Relaxed surfaces of Co5Ni10O16 (R-3m)

Miller indices refer to the conventional cell with roughly a = 5.9 Å, c = 29.0 Å. A slab's termination, or an adsorbate's site, needn't be the most stable one. Unless it was free, the lattice is the bulk crystal's, which may come from another functional.

A (10-14) slab (10 Co, 20 Ni and 32 O atoms, net moment 6 μB), relaxed in r2SCAN+U with the first 31 atoms held:
62
Lattice="5.9015 0 0 0.0065 11.8029 0 0 0 20.5164" pbc="T T F"
O 0.006 5.932 8.902
Ni 1.5 1.495 9.088
Ni 4.407 1.496 9.087
O 0.003 2.931 9.131
Co 1.48 4.424 9.118
Co 4.43 4.424 9.118
O 2.956 5.918 9.106
Ni 1.459 7.354 9.149
Ni 4.454 7.353 9.15
O 0.007 8.857 9.113
Ni 1.483 10.326 9.118
Ni 4.434 10.326 9.118
O 0.008 11.79 9.081
O 2.959 11.794 9.123
O 2.957 8.861 9.156
O 2.953 2.916 9.335
O 1.506 1.49 11.213
O 4.396 1.495 11.212
Co 2.95 2.918 11.224
Ni 0.003 2.992 11.205
O 1.615 4.255 11.227
O 4.291 4.254 11.227
Co 2.955 5.9 11.204
O 1.62 7.546 11.182
O 4.296 7.545 11.182
Ni 0.006 8.807 11.204
Co 2.96 8.881 11.185
O 1.515 10.304 11.197
O 4.404 10.31 11.195
Ni 0.008 11.801 11.204
Ni 2.959 11.801 11.204
O 4.631 4.606 6.926
Ni 2.975 0.06 7.043
O 1.426 1.347 7.049
O 4.624 1.274 6.984
Co 0.144 2.969 6.976
O 1.449 4.561 6.989
Ni 2.992 5.837 7.024
Co 0.043 5.903 6.978
O 1.428 7.392 6.987
O 4.377 7.409 7.033
O 1.392 10.346 7.013
O 4.372 10.292 7.046
Ni 2.923 8.832 7.062
Ni 5.847 8.826 7.059
Co 0.039 11.775 7.063
O 2.955 8.88 13.105
O 2.952 2.921 13.185
Ni 1.437 4.446 13.237
Ni 4.47 4.446 13.238
Co 1.421 7.284 13.243
Co 4.496 7.278 13.231
O 0.006 11.785 13.243
Ni 1.471 1.476 13.263
Ni 4.432 1.476 13.262
O 5.902 2.919 13.284
O 2.957 5.886 13.298
O 0.006 8.851 13.287
Ni 1.481 10.317 13.252
Ni 4.433 10.316 13.252
O 2.958 11.792 13.288
O 0.008 5.857 13.55

A (10-14) slab (10 Co, 20 Ni and 32 O atoms, net moment 2 μB), relaxed in r2SCAN+U with the first 31 atoms held:
62
Lattice="5.9015 0 0 0.0065 11.8029 0 0 0 20.5164" pbc="T T F"
O 0.006 5.932 8.902
Ni 1.5 1.495 9.088
Ni 4.407 1.496 9.087
O 0.003 2.931 9.131
Co 1.48 4.424 9.118
Co 4.43 4.424 9.118
O 2.956 5.918 9.106
Ni 1.459 7.354 9.149
Ni 4.454 7.353 9.15
O 0.007 8.857 9.113
Ni 1.483 10.326 9.118
Ni 4.434 10.326 9.118
O 0.008 11.79 9.081
O 2.959 11.794 9.123
O 2.957 8.861 9.156
O 2.953 2.916 9.335
O 1.506 1.49 11.213
O 4.396 1.495 11.212
Co 2.95 2.918 11.224
Ni 0.003 2.992 11.205
O 1.615 4.255 11.227
O 4.291 4.254 11.227
Co 2.955 5.9 11.204
O 1.62 7.546 11.182
O 4.296 7.545 11.182
Ni 0.006 8.807 11.204
Co 2.96 8.881 11.185
O 1.515 10.304 11.197
O 4.404 10.31 11.195
Ni 0.008 11.801 11.204
Ni 2.959 11.801 11.204
Co 0.016 5.938 6.922
O 1.316 1.273 7.016
O 4.597 1.273 7.019
Co 0.019 2.957 6.962
O 1.339 4.587 6.96
O 4.603 4.598 6.958
Ni 2.964 5.826 7.047
O 1.466 7.375 6.998
O 4.435 7.386 7
O 1.452 10.336 7.023
O 4.463 10.338 7.023
Co 0.01 11.742 6.99
Ni 2.955 0.054 7.055
Ni 0.005 8.826 7.071
Ni 2.956 8.829 7.068
O 2.957 8.877 13.109
O 2.951 2.934 13.184
Ni 1.434 4.478 13.225
Ni 4.473 4.473 13.228
Ni 1.47 1.492 13.263
Ni 4.434 1.493 13.261
O 5.901 2.936 13.287
O 2.955 5.912 13.292
Co 1.436 7.317 13.279
Co 4.477 7.314 13.279
O 0.006 8.866 13.281
Ni 1.478 10.333 13.25
Ni 4.437 10.333 13.251
O 0.01 11.797 13.252
O 2.961 11.795 13.291
O 0.006 5.885 13.538

A (10-14) slab (10 Co, 20 Ni and 32 O atoms, net moment 2 μB), relaxed in r2SCAN+U with the first 16 atoms held:
62
Lattice="5.9015 0 0 0.0065 11.8029 0 0 0 20.5164" pbc="T T F"
Co 5.893 2.976 5.726
O 1.313 4.634 5.747
O 4.608 4.632 5.729
Ni 2.959 0.063 5.788
O 1.307 1.266 5.783
O 4.605 1.268 5.785
Ni 2.961 5.83 5.775
Co 0.011 5.952 5.788
O 1.47 7.385 5.771
O 4.449 7.386 5.782
Ni 0.014 8.838 5.799
Ni 2.964 8.836 5.823
O 1.461 10.339 5.793
O 4.475 10.346 5.784
Co 0.015 11.752 5.853
O 0.006 5.932 7.64
Ni 1.501 1.49 7.806
Ni 4.413 1.493 7.814
Co 1.486 4.403 7.821
Co 4.44 4.412 7.832
O 2.96 5.903 7.835
Ni 4.431 10.313 7.848
O 2.961 11.787 7.848
O 5.906 11.765 7.849
O 0.014 2.923 7.85
Ni 1.465 7.346 7.869
Ni 4.452 7.349 7.872
O 0.009 8.856 7.855
O 2.957 8.86 7.906
Ni 1.489 10.314 7.856
O 2.963 2.898 8.057
O 1.521 1.466 9.938
O 4.403 1.469 9.938
Ni 0.012 2.969 9.94
Co 2.963 5.869 9.938
O 1.641 7.543 9.907
O 4.292 7.54 9.911
Ni 0.014 8.788 9.946
Co 2.966 8.868 9.929
O 1.526 10.281 9.936
O 4.402 10.28 9.931
Ni 0.017 11.793 9.945
Ni 2.967 11.788 9.946
Co 2.958 2.891 9.957
O 1.629 4.225 9.951
O 4.293 4.221 9.954
O 2.961 8.858 11.85
O 2.96 2.897 11.917
Ni 1.48 1.454 11.996
Ni 4.44 1.454 11.995
O 0.01 2.898 12.014
Ni 1.447 4.424 11.964
Ni 4.478 4.423 11.965
O 2.963 5.86 12.024
Co 1.426 7.263 11.966
Co 4.5 7.26 11.961
O 0.013 8.829 12.025
Ni 1.488 10.296 11.99
Ni 4.439 10.296 11.988
O 0.013 11.768 11.982
O 2.966 11.774 12.026
O 0.014 5.833 12.272

A (10-14) slab with OH added as an adsorbate (10 Co, 1 H, 20 Ni and 33 O atoms, net moment 1 μB), relaxed in r2SCAN+U with the first 16 atoms held:
64
Lattice="5.9015 0 0 0.0065 11.8029 0 0 0 20.5164" pbc="T T F"
O 0.009 5.857 5.726
Ni 1.471 1.475 6.016
Ni 4.432 1.476 6.017
O 0.003 2.921 5.993
Ni 1.441 4.445 6.04
Ni 4.471 4.446 6.04
O 2.959 5.885 5.981
Co 1.421 7.285 6.035
Co 4.497 7.277 6.047
O 0.005 8.851 5.99
Ni 1.481 10.318 6.027
Ni 4.432 10.315 6.026
O 2.957 11.792 5.99
O 5.907 11.785 6.035
O 2.952 2.921 6.093
O 2.953 8.881 6.174
Ni 0.002 0.006 8.072
Ni 2.953 0.007 8.07
O 1.504 1.498 8.077
O 4.402 1.502 8.079
Co 2.949 2.91 8.056
Ni 0.003 2.986 8.071
O 1.61 4.237 8.062
O 4.291 4.234 8.059
Co 2.952 5.89 8.069
O 1.631 7.561 8.093
O 4.28 7.561 8.091
Ni 0.006 8.809 8.064
Co 2.956 8.887 8.083
O 1.521 10.303 8.074
O 4.393 10.301 8.076
O 2.951 2.919 9.955
Ni 1.466 7.374 10.127
Ni 4.445 7.377 10.122
O 0.005 8.878 10.15
O 2.957 8.883 10.1
O 5.901 11.775 10.148
Ni 1.495 1.499 10.211
Ni 4.402 1.508 10.211
Co 1.478 4.425 10.193
Co 4.432 4.44 10.171
O 2.953 5.924 10.165
Ni 1.486 10.332 10.155
Ni 4.427 10.332 10.163
O 2.956 11.8 10.158
O 0.002 2.938 10.327
O 0.004 5.974 10.286
Co 0.014 11.755 12.149
Ni 2.958 0.068 12.24
O 1.303 1.252 12.2
O 4.607 1.256 12.2
O 4.624 4.674 12.231
Ni 2.969 5.862 12.237
Co 0.011 5.989 12.169
O 1.47 7.403 12.23
O 4.449 7.404 12.217
Ni 0.012 8.858 12.211
Ni 2.96 8.858 12.183
O 1.462 10.344 12.218
O 4.473 10.352 12.232
O 1.302 4.681 12.255
Co 5.901 2.977 12.355
O 0.058 2.945 14.115
H 0.321 3.836 14.381

A (10-14) slab with OH added as an adsorbate (10 Co, 1 H, 20 Ni and 33 O atoms, net moment 3 μB), relaxed in r2SCAN+U with the first 16 atoms held:
64
Lattice="5.9015 0 0 0.0065 11.8029 0 0 0 20.5164" pbc="T T F"
O 0.009 5.857 5.726
Ni 1.471 1.475 6.016
Ni 4.432 1.476 6.017
O 0.003 2.921 5.993
Ni 1.441 4.445 6.04
Ni 4.471 4.446 6.04
O 2.959 5.885 5.981
Co 1.421 7.285 6.035
Co 4.497 7.277 6.047
O 0.005 8.851 5.99
Ni 1.481 10.318 6.027
Ni 4.432 10.315 6.026
O 2.957 11.792 5.99
O 5.907 11.785 6.035
O 2.952 2.921 6.093
O 2.953 8.881 6.174
Ni 0.003 0.009 8.07
Ni 2.953 0.007 8.07
O 1.508 1.492 8.076
O 4.4 1.495 8.075
Co 2.95 2.909 8.052
Ni 0.005 2.987 8.082
O 1.615 4.239 8.057
O 4.289 4.236 8.053
Co 2.954 5.888 8.069
O 1.63 7.562 8.095
O 4.28 7.561 8.093
Ni 0.005 8.808 8.065
Co 2.955 8.887 8.084
O 1.519 10.302 8.077
O 4.393 10.301 8.078
O 2.956 2.917 9.95
Ni 1.461 7.369 10.128
Ni 4.441 7.372 10.125
O 2.954 8.883 10.106
O 2.949 0.001 10.162
Ni 1.494 1.511 10.213
Ni 4.408 1.516 10.198
Co 1.473 4.413 10.183
Co 4.437 4.425 10.167
O 2.952 5.922 10.164
O 5.904 8.878 10.155
Ni 1.483 10.334 10.156
Ni 4.426 10.333 10.164
O 5.9 11.779 10.157
O 0.006 2.936 10.257
O 5.896 5.971 10.295
Co 0.014 11.77 12.148
Ni 2.96 0.071 12.226
O 1.312 1.272 12.214
O 4.606 1.294 12.199
O 4.609 4.637 12.232
O 1.308 4.655 12.226
Ni 2.958 5.852 12.224
Co 0.007 5.968 12.174
O 1.463 7.392 12.232
O 4.444 7.394 12.222
Ni 0.007 8.854 12.211
Ni 2.956 8.852 12.183
O 1.454 10.351 12.222
O 4.471 10.365 12.235
Co 5.869 2.991 12.497
O 0.113 2.934 14.286
H 1.036 2.927 14.566

A (10-14) slab with O added as an adsorbate (10 Co, 20 Ni and 33 O atoms, net moment 2 μB), relaxed in r2SCAN+U with the first 16 atoms held:
63
Lattice="5.9015 0 0 0.0065 11.8029 0 0 0 20.5164" pbc="T T F"
O 0.009 5.857 5.726
Ni 1.471 1.475 6.016
Ni 4.432 1.476 6.017
O 0.003 2.921 5.993
Ni 1.441 4.445 6.04
Ni 4.471 4.446 6.04
O 2.959 5.885 5.981
Co 1.421 7.285 6.035
Co 4.497 7.277 6.047
O 0.005 8.851 5.99
Ni 1.481 10.318 6.027
Ni 4.432 10.315 6.026
O 2.957 11.792 5.99
O 5.907 11.785 6.035
O 2.952 2.921 6.093
O 2.953 8.881 6.174
Ni 0.003 0.006 8.072
Ni 2.956 0.006 8.071
O 1.511 1.486 8.078
O 4.401 1.487 8.08
Co 2.954 2.911 8.055
Ni 0.003 2.993 8.082
O 1.619 4.24 8.061
O 4.286 4.24 8.05
Co 2.947 5.886 8.07
O 1.628 7.564 8.09
O 4.278 7.563 8.089
Ni 0.005 8.807 8.06
Co 2.954 8.887 8.082
O 1.518 10.306 8.078
O 4.397 10.305 8.079
O 2.965 2.916 9.963
Ni 1.454 7.364 10.118
Ni 4.431 7.375 10.119
O 0.005 8.88 10.144
O 2.953 8.886 10.097
O 2.951 0 10.175
Ni 1.503 1.531 10.18
Ni 4.42 1.509 10.216
O 0.004 2.938 10.201
Co 1.467 4.41 10.222
Co 4.432 4.444 10.165
O 2.944 5.928 10.161
Ni 1.489 10.327 10.156
Ni 4.436 10.326 10.151
O 0.032 11.786 10.189
O 5.877 5.977 10.286
O 1.419 1.116 12.212
O 4.613 1.211 12.232
O 1.29 4.718 12.239
Ni 2.926 5.869 12.24
Co 5.892 6.005 12.172
O 1.452 7.406 12.224
O 4.428 7.414 12.218
Ni 0.007 8.829 12.206
Ni 2.948 8.819 12.182
O 1.466 10.31 12.243
O 4.49 10.312 12.227
Co 0.03 11.689 12.179
Ni 3.053 11.757 12.246
O 4.568 4.698 12.283
Co 5.669 3.052 12.437
O 1.189 2.023 13.291

A (10-14) slab with O added as an adsorbate (10 Co, 20 Ni and 33 O atoms, net moment 4 μB), relaxed in r2SCAN+U with the first 16 atoms held:
63
Lattice="5.9015 0 0 0.0065 11.8029 0 0 0 20.5164" pbc="T T F"
O 0.009 5.857 5.726
Ni 1.471 1.475 6.016
Ni 4.432 1.476 6.017
O 0.003 2.921 5.993
Ni 1.441 4.445 6.04
Ni 4.471 4.446 6.04
O 2.959 5.885 5.981
Co 1.421 7.285 6.035
Co 4.497 7.277 6.047
O 0.005 8.851 5.99
Ni 1.481 10.318 6.027
Ni 4.432 10.315 6.026
O 2.957 11.792 5.99
O 5.907 11.785 6.035
O 2.952 2.921 6.093
O 2.953 8.881 6.174
Co 2.95 2.912 8.048
O 4.283 4.241 8.049
Ni 0.003 0.014 8.07
Ni 2.953 0.007 8.072
O 1.513 1.485 8.073
O 4.394 1.488 8.072
Ni 0.004 2.992 8.075
O 1.621 4.246 8.051
Co 2.953 5.885 8.071
O 1.63 7.561 8.102
O 4.281 7.56 8.1
Ni 0.005 8.808 8.068
Co 2.956 8.886 8.088
O 1.519 10.301 8.083
O 4.393 10.299 8.084
O 2.953 2.922 9.947
Ni 1.464 7.364 10.134
Ni 4.442 7.367 10.131
O 2.955 8.882 10.118
O 2.949 0.011 10.18
Ni 1.488 1.525 10.207
Ni 4.414 1.529 10.194
O 0.004 2.942 10.168
Co 1.467 4.401 10.179
Co 4.446 4.411 10.17
O 2.954 5.911 10.185
O 5.905 8.877 10.165
Ni 1.484 10.339 10.161
Ni 4.426 10.338 10.169
O 5.901 11.785 10.167
O 5.901 5.963 10.307
Ni 2.96 0.09 12.234
O 1.303 1.308 12.222
O 4.614 1.319 12.201
O 1.301 4.62 12.237
Ni 2.957 5.838 12.237
Co 0.008 5.957 12.183
O 1.465 7.38 12.242
O 4.447 7.383 12.229
Ni 0.009 8.856 12.217
Ni 2.958 8.853 12.188
O 1.457 10.366 12.227
O 4.474 10.378 12.241
Co 0.017 11.786 12.151
O 4.611 4.617 12.252
Co 5.888 3.001 12.579
O 0.012 2.926 14.291

A (10-14) slab with O added as an adsorbate (10 Co, 20 Ni and 33 O atoms, net moment 2 μB), relaxed in r2SCAN+U with the first 16 atoms held:
63
Lattice="5.9015 0 0 0.0065 11.8029 0 0 0 20.5164" pbc="T T F"
O 0.009 5.857 5.726
Ni 1.471 1.475 6.016
Ni 4.432 1.476 6.017
O 0.003 2.921 5.993
Ni 1.441 4.445 6.04
Ni 4.471 4.446 6.04
O 2.959 5.885 5.981
Co 1.421 7.285 6.035
Co 4.497 7.277 6.047
O 0.005 8.851 5.99
Ni 1.481 10.318 6.027
Ni 4.432 10.315 6.026
O 2.957 11.792 5.99
O 5.907 11.785 6.035
O 2.952 2.921 6.093
O 2.953 8.881 6.174
Ni 0.003 0.004 8.072
Ni 2.953 0.008 8.071
O 1.504 1.497 8.077
O 4.403 1.5 8.077
Co 2.95 2.907 8.055
Ni 0.004 2.982 8.074
O 1.611 4.235 8.06
O 4.293 4.231 8.057
Co 2.953 5.89 8.069
O 1.631 7.562 8.092
O 4.28 7.561 8.091
Ni 0.005 8.808 8.065
Co 2.956 8.887 8.083
O 1.52 10.304 8.075
O 4.392 10.301 8.077
O 2.953 2.913 9.95
Ni 1.463 7.372 10.126
Ni 4.442 7.374 10.123
O 2.955 8.883 10.101
O 2.949 0.001 10.162
Ni 1.495 1.505 10.218
Ni 4.404 1.51 10.204
Co 1.477 4.424 10.176
Co 4.433 4.433 10.164
O 2.952 5.922 10.16
O 5.905 8.878 10.152
Ni 1.484 10.332 10.156
Ni 4.426 10.332 10.164
O 5.901 11.776 10.15
O 0.004 2.931 10.335
O 5.9 5.977 10.283
Co 0.016 11.76 12.149
Ni 2.959 0.063 12.24
O 1.303 1.258 12.213
O 4.61 1.267 12.194
O 1.302 4.66 12.207
O 4.616 4.653 12.207
Ni 2.96 5.855 12.235
Co 0.009 5.968 12.165
O 1.469 7.391 12.227
O 4.444 7.395 12.216
Ni 0.009 8.85 12.212
Ni 2.959 8.85 12.184
O 1.46 10.344 12.219
O 4.471 10.356 12.233
Co 5.891 2.984 12.418
O 5.896 2.965 14.006

A (10-14) slab with O2H added as an adsorbate (10 Co, 1 H, 20 Ni and 34 O atoms, net moment 3 μB), relaxed in r2SCAN+U with the first 16 atoms held:
65
Lattice="5.9015 0 0 0.0065 11.8029 0 0 0 20.5164" pbc="T T F"
O 0.009 5.857 5.726
Ni 1.471 1.475 6.016
Ni 4.432 1.476 6.017
O 0.003 2.921 5.993
Ni 1.441 4.445 6.04
Ni 4.471 4.446 6.04
O 2.959 5.885 5.981
Co 1.421 7.285 6.035
Co 4.497 7.277 6.047
O 0.005 8.851 5.99
Ni 1.481 10.318 6.027
Ni 4.432 10.315 6.026
O 2.957 11.792 5.99
O 5.907 11.785 6.035
O 2.952 2.921 6.093
O 2.953 8.881 6.174
Ni 0.004 0.011 8.07
Ni 2.953 0.008 8.071
O 1.511 1.489 8.076
O 4.397 1.492 8.074
Co 2.95 2.911 8.052
Ni 0.004 2.989 8.08
O 1.618 4.243 8.055
O 4.286 4.238 8.052
Co 2.955 5.888 8.069
O 1.635 7.564 8.098
O 4.284 7.561 8.094
Ni 0.007 8.808 8.066
Co 2.959 8.889 8.083
O 1.519 10.303 8.078
O 4.392 10.3 8.083
O 2.955 2.917 9.951
Ni 1.46 7.365 10.129
Ni 4.44 7.37 10.125
O 2.951 8.879 10.106
O 2.949 0.002 10.17
Ni 1.492 1.515 10.215
Ni 4.41 1.518 10.199
O 0.004 2.94 10.213
Co 1.471 4.412 10.181
Co 4.438 4.422 10.174
O 2.952 5.92 10.169
O 5.904 8.877 10.157
Ni 1.484 10.333 10.157
Ni 4.425 10.333 10.165
O 5.902 11.78 10.16
O 5.895 5.969 10.298
Co 0.017 11.762 12.147
Ni 2.96 0.077 12.231
O 1.308 1.272 12.23
O 4.616 1.292 12.208
O 1.308 4.647 12.227
Ni 2.955 5.847 12.228
Co 0.004 5.963 12.178
O 1.464 7.39 12.239
O 4.445 7.396 12.227
Ni 0.008 8.85 12.21
Ni 2.957 8.851 12.18
O 1.457 10.348 12.225
O 4.471 10.365 12.24
O 4.6 4.646 12.256
Co 0.002 2.98 12.466
O 5.847 3.141 14.351
O 1.096 2.658 14.966
H 1.075 3.134 15.809

A (10-14) slab with O2H added as an adsorbate (10 Co, 1 H, 20 Ni and 34 O atoms, net moment 1 μB), relaxed in r2SCAN+U with the first 16 atoms held:
65
Lattice="5.9015 0 0 0.0065 11.8029 0 0 0 20.5164" pbc="T T F"
O 0.009 5.857 5.726
Ni 1.471 1.475 6.016
Ni 4.432 1.476 6.017
O 0.003 2.921 5.993
Ni 1.441 4.445 6.04
Ni 4.471 4.446 6.04
O 2.959 5.885 5.981
Co 1.421 7.285 6.035
Co 4.497 7.277 6.047
O 0.005 8.851 5.99
Ni 1.481 10.318 6.027
Ni 4.432 10.315 6.026
O 2.957 11.792 5.99
O 5.907 11.785 6.035
O 2.952 2.921 6.093
O 2.953 8.881 6.174
Co 2.95 2.912 8.045
O 1.618 4.242 8.049
O 4.288 4.24 8.047
Ni 0 0.009 8.07
Ni 2.951 0.006 8.071
O 1.511 1.491 8.068
O 4.394 1.492 8.067
Ni 0.004 2.987 8.064
Co 2.953 5.891 8.072
O 1.633 7.565 8.107
O 4.282 7.561 8.104
Ni 0.005 8.809 8.074
Co 2.958 8.89 8.089
O 1.518 10.302 8.082
O 4.39 10.301 8.088
O 2.958 2.923 9.938
Ni 1.459 7.369 10.146
Ni 4.44 7.371 10.142
O 2.949 8.884 10.118
O 2.944 0.02 10.18
Ni 1.487 1.526 10.191
Ni 4.409 1.526 10.184
O 0.005 2.942 10.199
Co 1.477 4.407 10.177
Co 4.44 4.422 10.157
O 2.952 5.913 10.181
O 5.9 8.881 10.174
Ni 1.48 10.343 10.167
Ni 4.421 10.343 10.179
O 5.896 11.787 10.157
O 5.901 5.965 10.311
Co 0.001 0.017 12.153
Ni 2.95 0.135 12.238
O 1.263 1.36 12.188
O 4.632 1.372 12.183
O 4.637 4.564 12.212
Ni 2.959 5.807 12.223
Co 0.004 5.921 12.194
O 1.469 7.371 12.247
O 4.436 7.371 12.235
Ni 0.006 8.859 12.226
Ni 2.954 8.864 12.197
O 1.455 10.39 12.228
O 4.463 10.398 12.246
Co 5.901 2.969 12.339
O 1.277 4.572 12.251
O 5.851 3.02 14.145
H 1.711 3.574 14.509
O 1.236 2.741 14.657

A (10-14) slab with O2H added as an adsorbate (10 Co, 1 H, 20 Ni and 34 O atoms, net moment 1 μB), relaxed in r2SCAN+U with the first 16 atoms held:
65
Lattice="5.9015 0 0 0.0065 11.8029 0 0 0 20.5164" pbc="T T F"
O 0.009 5.857 5.726
Ni 1.471 1.475 6.016
Ni 4.432 1.476 6.017
O 0.003 2.921 5.993
Ni 1.441 4.445 6.04
Ni 4.471 4.446 6.04
O 2.959 5.885 5.981
Co 1.421 7.285 6.035
Co 4.497 7.277 6.047
O 0.005 8.851 5.99
Ni 1.481 10.318 6.027
Ni 4.432 10.315 6.026
O 2.957 11.792 5.99
O 5.907 11.785 6.035
O 2.952 2.921 6.093
O 2.953 8.881 6.174
Ni 0.001 0.013 8.068
Ni 2.95 0.009 8.068
O 1.508 1.492 8.076
O 4.393 1.496 8.075
Co 2.946 2.914 8.056
Ni 0.002 2.992 8.083
O 1.615 4.247 8.057
O 4.284 4.242 8.061
Co 2.948 5.885 8.071
O 1.633 7.558 8.097
O 4.285 7.556 8.095
Ni 0.009 8.809 8.06
Co 2.959 8.885 8.083
O 1.521 10.297 8.074
O 4.393 10.298 8.075
O 2.944 2.927 9.962
Ni 1.482 7.376 10.132
Ni 4.468 7.368 10.114
O 0.01 8.872 10.146
O 2.964 8.875 10.103
Ni 1.483 10.335 10.146
O 5.889 11.774 10.146
Ni 1.476 1.51 10.223
Ni 4.396 1.509 10.196
O 5.9 2.951 10.209
Co 1.488 4.4 10.208
Co 4.453 4.433 10.187
O 2.967 5.917 10.18
Ni 4.423 10.332 10.156
O 2.947 11.799 10.154
O 0.052 5.95 10.343
Co 5.897 11.748 12.144
Ni 2.924 0.061 12.233
O 1.284 1.237 12.211
O 4.552 1.237 12.202
Co 0.029 6.036 12.221
Ni 3.029 5.954 12.238
O 1.486 7.44 12.244
O 4.493 7.414 12.209
Ni 0.021 8.882 12.208
Ni 2.965 8.891 12.18
O 1.452 10.347 12.209
O 4.46 10.341 12.229
O 4.629 4.714 12.276
O 1.412 4.752 12.368
Co 5.679 2.922 12.466
H 1.523 4.27 13.379
O 0.372 2.935 14.372
O 1.444 3.682 14.541

A (10-14) slab with O2H added as an adsorbate (10 Co, 1 H, 20 Ni and 34 O atoms, net moment 3 μB), relaxed in r2SCAN+U with the first 16 atoms held:
65
Lattice="5.9015 0 0 0.0065 11.8029 0 0 0 20.5164" pbc="T T F"
O 0.009 5.857 5.726
Ni 1.471 1.475 6.016
Ni 4.432 1.476 6.017
O 0.003 2.921 5.993
Ni 1.441 4.445 6.04
Ni 4.471 4.446 6.04
O 2.959 5.885 5.981
Co 1.421 7.285 6.035
Co 4.497 7.277 6.047
O 0.005 8.851 5.99
Ni 1.481 10.318 6.027
Ni 4.432 10.315 6.026
O 2.957 11.792 5.99
O 5.907 11.785 6.035
O 2.952 2.921 6.093
O 2.953 8.881 6.174
Ni 0.002 0.013 8.068
Ni 2.951 0.009 8.069
O 1.509 1.491 8.077
O 4.394 1.494 8.075
Co 2.947 2.914 8.056
Ni 0.003 2.993 8.082
O 1.616 4.246 8.059
O 4.285 4.24 8.057
Co 2.95 5.887 8.069
O 1.637 7.564 8.097
O 4.286 7.558 8.093
Ni 0.009 8.81 8.061
Co 2.962 8.888 8.081
O 1.52 10.301 8.074
O 4.392 10.299 8.079
O 2.947 2.924 9.96
Ni 1.474 7.372 10.128
Ni 4.459 7.369 10.115
O 0.007 8.874 10.148
O 2.958 8.876 10.101
Ni 1.483 10.333 10.148
Ni 1.482 1.51 10.22
Ni 4.399 1.51 10.196
O 0.001 2.948 10.204
Co 1.485 4.407 10.206
Co 4.447 4.431 10.184
O 2.963 5.92 10.171
Ni 4.424 10.331 10.159
O 2.95 11.801 10.159
O 5.892 11.777 10.152
O 0.033 5.955 10.325
Co 5.907 11.747 12.147
Ni 2.938 0.059 12.231
O 1.296 1.24 12.22
O 4.574 1.25 12.209
Ni 3.002 5.923 12.229
Co 0.021 6.011 12.204
O 1.478 7.423 12.239
O 4.475 7.409 12.21
Ni 0.018 8.869 12.207
Ni 2.965 8.875 12.179
O 1.454 10.344 12.212
O 4.465 10.346 12.232
O 1.374 4.709 12.324
O 4.612 4.696 12.272
Co 5.736 2.93 12.428
H 1.565 4.189 13.575
O 0.395 2.952 14.368
O 1.461 3.717 14.555

A (10-14) slab with O2H added as an adsorbate (10 Co, 1 H, 20 Ni and 34 O atoms, net moment 1 μB), relaxed in r2SCAN+U with the first 16 atoms held:
65
Lattice="5.9015 0 0 0.0065 11.8029 0 0 0 20.5164" pbc="T T F"
O 0.009 5.857 5.726
Ni 1.471 1.475 6.016
Ni 4.432 1.476 6.017
O 0.003 2.921 5.993
Ni 1.441 4.445 6.04
Ni 4.471 4.446 6.04
O 2.959 5.885 5.981
Co 1.421 7.285 6.035
Co 4.497 7.277 6.047
O 0.005 8.851 5.99
Ni 1.481 10.318 6.027
Ni 4.432 10.315 6.026
O 2.957 11.792 5.99
O 5.907 11.785 6.035
O 2.952 2.921 6.093
O 2.953 8.881 6.174
Ni 0.002 0.013 8.068
Ni 2.951 0.009 8.068
O 1.509 1.492 8.077
O 4.394 1.496 8.075
Co 2.947 2.914 8.056
Ni 0.003 2.992 8.082
O 1.616 4.246 8.06
O 4.284 4.241 8.058
Co 2.95 5.886 8.07
O 1.638 7.562 8.097
O 4.287 7.557 8.093
Ni 0.01 8.809 8.061
Co 2.963 8.888 8.081
O 1.521 10.3 8.074
O 4.393 10.299 8.078
O 2.946 2.926 9.961
Ni 1.478 7.373 10.129
Ni 4.464 7.368 10.114
O 0.008 8.872 10.146
O 2.96 8.874 10.1
Ni 1.483 10.334 10.146
O 5.891 11.775 10.149
Ni 1.479 1.509 10.221
Ni 4.397 1.509 10.197
O 5.901 2.948 10.207
Co 1.489 4.402 10.21
Co 4.452 4.434 10.183
O 2.967 5.919 10.175
Ni 4.423 10.331 10.157
O 2.948 11.8 10.156
O 0.042 5.952 10.332
Co 5.9 11.746 12.144
Ni 2.93 0.059 12.231
O 1.287 1.24 12.216
O 4.561 1.24 12.207
Ni 3.017 5.933 12.233
Co 0.03 6.023 12.211
O 1.482 7.433 12.239
O 4.483 7.41 12.21
Ni 0.019 8.874 12.206
Ni 2.966 8.881 12.179
O 1.452 10.346 12.211
O 4.462 10.342 12.23
O 4.628 4.7 12.273
Co 5.72 2.927 12.433
O 1.395 4.734 12.354
H 1.532 4.235 13.511
O 0.397 2.947 14.38
O 1.45 3.725 14.545

A (10-14) slab with OH added as an adsorbate (10 Co, 1 H, 20 Ni and 33 O atoms, net moment 1.1 μB), relaxed in r2SCAN+U with the first 16 atoms held:
64
Lattice="5.9015 0 0 0.0065 11.8029 0 0 0 20.5164" pbc="T T F"
O 0.009 5.857 5.726
Ni 1.471 1.475 6.016
Ni 4.432 1.476 6.017
O 0.003 2.921 5.993
Ni 1.441 4.445 6.04
Ni 4.471 4.446 6.04
O 2.959 5.885 5.981
Co 1.421 7.285 6.035
Co 4.497 7.277 6.047
O 0.005 8.851 5.99
Ni 1.481 10.318 6.027
Ni 4.432 10.315 6.026
O 2.957 11.792 5.99
O 5.907 11.785 6.035
O 2.952 2.921 6.093
O 2.953 8.881 6.174
Ni 0.003 0.011 8.071
Ni 2.952 0.006 8.081
O 1.515 1.488 8.077
O 4.391 1.491 8.072
Co 2.949 2.911 8.052
Ni 0.006 2.986 8.071
O 1.619 4.246 8.053
O 4.285 4.241 8.05
Co 2.955 5.89 8.068
O 1.632 7.559 8.096
O 4.281 7.558 8.095
Ni 0.005 8.809 8.066
Co 2.957 8.886 8.086
O 1.521 10.302 8.077
O 4.391 10.301 8.082
O 2.953 2.923 9.955
Ni 1.463 7.371 10.131
Ni 4.443 7.373 10.128
O 2.957 8.877 10.106
O 5.905 8.873 10.147
O 2.943 0.005 10.208
Ni 1.501 1.498 10.23
Ni 4.393 1.503 10.193
O 0.007 2.939 10.163
Co 1.478 4.42 10.181
Co 4.435 4.43 10.165
O 2.954 5.917 10.173
Ni 1.489 10.341 10.152
Ni 4.419 10.339 10.172
O 5.9 11.79 10.154
O 5.899 5.96 10.303
Co 5.901 11.752 12.141
O 4.586 1.275 12.187
Ni 2.961 5.847 12.237
Co 0.011 5.973 12.186
O 1.466 7.398 12.232
O 4.448 7.391 12.222
Ni 0.014 8.852 12.205
Ni 2.964 8.866 12.189
O 4.503 10.337 12.22
O 1.442 10.353 12.178
O 1.255 1.301 12.255
Co 5.884 2.984 12.287
O 4.618 4.638 12.268
O 1.308 4.652 12.258
Ni 2.966 0.097 12.46
O 2.915 11.777 14.287
H 2.221 0.578 14.601
